Relaxed structures: Cs2Lu2Bi2S

A uniaxial stress strained Cs2Lu2Bi2S along [100]. Positive strain is tensile. Indices refer to the conventional cell of the ordered crystal (I4/mmm). The atoms and the rest of the lattice relaxed, so that the only stress is the imposed one.

Cs2Lu2Bi2S (I4/mmm), relaxed in PBEsol (VASP):
{"group": "I4/mmm", "cell": {"a": 5.118, "c": 19.454}, "sites": [["Bi", "4e", 0, 0, 0.3965], ["Cs", "4e", 0, 0, 0.18], ["Lu", "4c", 0, 0.5, 0], ["S", "2a", 0, 0, 0]]}

Cs2Lu2Bi2S (I4/mmm), +0.8% uniaxial strain along [100], relaxed in r2SCAN (VASP):
{"group": "Immm", "cell": {"a": 5.17, "b": 5.221, "c": 19.812}, "sites": [["Bi", "4i", 0, 0, 0.3976], ["Cs", "4i", 0, 0, 0.1805], ["Lu", "2b", 0, 0.5, 0.5], ["Lu", "2d", 0, 0.5, 0], ["S", "2a", 0, 0, 0]]}

Cs2Lu2Bi2S (I4/mmm), +0.8% uniaxial strain along [100], relaxed in PBEsol (VASP):
{"group": "Immm", "cell": {"a": 5.11, "b": 5.159, "c": 19.432}, "sites": [["Bi", "4i", 0, 0, 0.3965], ["Cs", "4i", 0, 0, 0.1799], ["Lu", "2b", 0, 0.5, 0.5], ["Lu", "2d", 0, 0.5, 0], ["S", "2a", 0, 0, 0]]}

Cs2Lu2Bi2S (I4/mmm), +1.6% uniaxial strain along [100], relaxed in r2SCAN (VASP):
{"group": "Immm", "cell": {"a": 5.161, "b": 5.262, "c": 19.793}, "sites": [["Bi", "4i", 0, 0, 0.3976], ["Cs", "4i", 0, 0, 0.1805], ["Lu", "2b", 0, 0.5, 0.5], ["Lu", "2d", 0, 0.5, 0], ["S", "2a", 0, 0, 0]]}

Cs2Lu2Bi2S (I4/mmm), +2.4% uniaxial strain along [100], relaxed in r2SCAN (VASP):
{"group": "Immm", "cell": {"a": 5.153, "b": 5.304, "c": 19.775}, "sites": [["Bi", "4i", 0, 0, 0.3976], ["Cs", "4i", 0, 0, 0.1804], ["Lu", "2b", 0, 0.5, 0.5], ["Lu", "2d", 0, 0.5, 0], ["S", "2a", 0, 0, 0]]}

Cs2Lu2Bi2S (I4/mmm), +2.4% uniaxial strain along [100], relaxed in PBEsol (VASP):
{"group": "Immm", "cell": {"a": 5.096, "b": 5.24, "c": 19.387}, "sites": [["Bi", "4i", 0, 0, 0.3966], ["Cs", "4i", 0, 0, 0.1799], ["Lu", "2b", 0, 0.5, 0.5], ["Lu", "2d", 0, 0.5, 0], ["S", "2a", 0, 0, 0]]}

Cs2Lu2Bi2S (I4/mmm), +2.4% uniaxial strain along [100], other dimensions held, relaxed in r2SCAN (VASP):
{"group": "Immm", "cell": {"a": 5.179, "b": 5.304, "c": 19.836}, "sites": [["Bi", "4i", 0, 0, 0.398], ["Cs", "4i", 0, 0, 0.18], ["Lu", "2b", 0, 0.5, 0.5], ["Lu", "2d", 0, 0.5, 0], ["S", "2a", 0, 0, 0]]}

Cs2Lu2Bi2S (I4/mmm), +2.4% uniaxial strain along [100], other dimensions held, relaxed in PBEsol (VASP):
{"group": "Immm", "cell": {"a": 5.118, "b": 5.24, "c": 19.455}, "sites": [["Bi", "4i", 0, 0, 0.397], ["Cs", "4i", 0, 0, 0.1794], ["Lu", "2b", 0, 0.5, 0.5], ["Lu", "2d", 0, 0.5, 0], ["S", "2a", 0, 0, 0]]}
